Relaxed structures: P4/mmm MnIr(112) on Pm-3m PrHg(110)

1 cell of MnIr(112) on 1 of PrHg(110), with [1-10] along [001]; the film is strained by +2.5% and −0.9% in the plane and −0.9% along its normal. The learned potential PET-MAD placed the film on the substrate, for up to three pairs of terminations. DFT then relaxed up to 6 Å on each side of the interface, with the rest of the substrate held and the rest of the film rigid, and the same atoms of each slab alone.

The interface (5 Hg, 9 Ir, 9 Mn and 5 Pr atoms), relaxed in r2SCAN+rVV10:
28
Lattice="3.8251 0 0 0 5.4096 0 0 0 38.4" pbc="T T F"
Pr 3.822 5.393 7.265
Hg 1.91 2.689 7.455
Hg 1.92 0.001 9.94
Pr 0.002 2.701 10.18
Pr 0 0 12.896
Hg 1.913 2.705 12.896
Pr 0 2.7 15.531
Hg 1.912 5.329 15.622
Hg 1.912 3.067 18.081
Pr 3.824 0.255 18.521
Ir 1.91 4.687 20.466
Mn 1.91 2.001 20.559
Ir 3.823 0.705 21.739
Mn 3.823 3.414 21.763
Ir 1.91 2.162 23.127
Mn 1.91 4.889 23.131
Mn 3.822 0.907 24.413
Ir 3.822 3.605 24.431
Mn 1.91 2.353 25.751
Ir 1.91 5.057 25.751
Ir 3.822 1.095 27.055
Mn 3.822 3.799 27.055
Ir 1.91 2.541 28.358
Mn 1.91 5.246 28.358
Mn 3.822 1.283 29.662
Ir 3.822 3.988 29.662
Ir 1.91 0.025 30.966
Mn 1.91 2.73 30.966

The strained slab of P4/mmm MnIr(112) alone (9 Ir and 9 Mn atoms), relaxed in r2SCAN+rVV10:
18
Lattice="3.8251 0 0 0 5.4096 0 0 0 24" pbc="T T F"
Mn 1.91 2.208 6.735
Ir 1.91 4.913 6.898
Ir 3.822 0.915 8.02
Mn 3.822 3.62 8.056
Ir 1.91 2.379 9.382
Mn 1.91 5.083 9.389
Mn 3.822 1.119 10.666
Ir 3.822 3.813 10.699
Mn 1.91 2.557 12
Ir 1.91 5.262 12
Ir 3.822 1.299 13.304
Mn 3.822 4.004 13.304
Mn 1.91 0.041 14.607
Ir 1.91 2.745 14.607
Mn 3.822 1.487 15.911
Ir 3.822 4.192 15.911
Ir 1.91 0.229 17.215
Mn 1.91 2.934 17.215
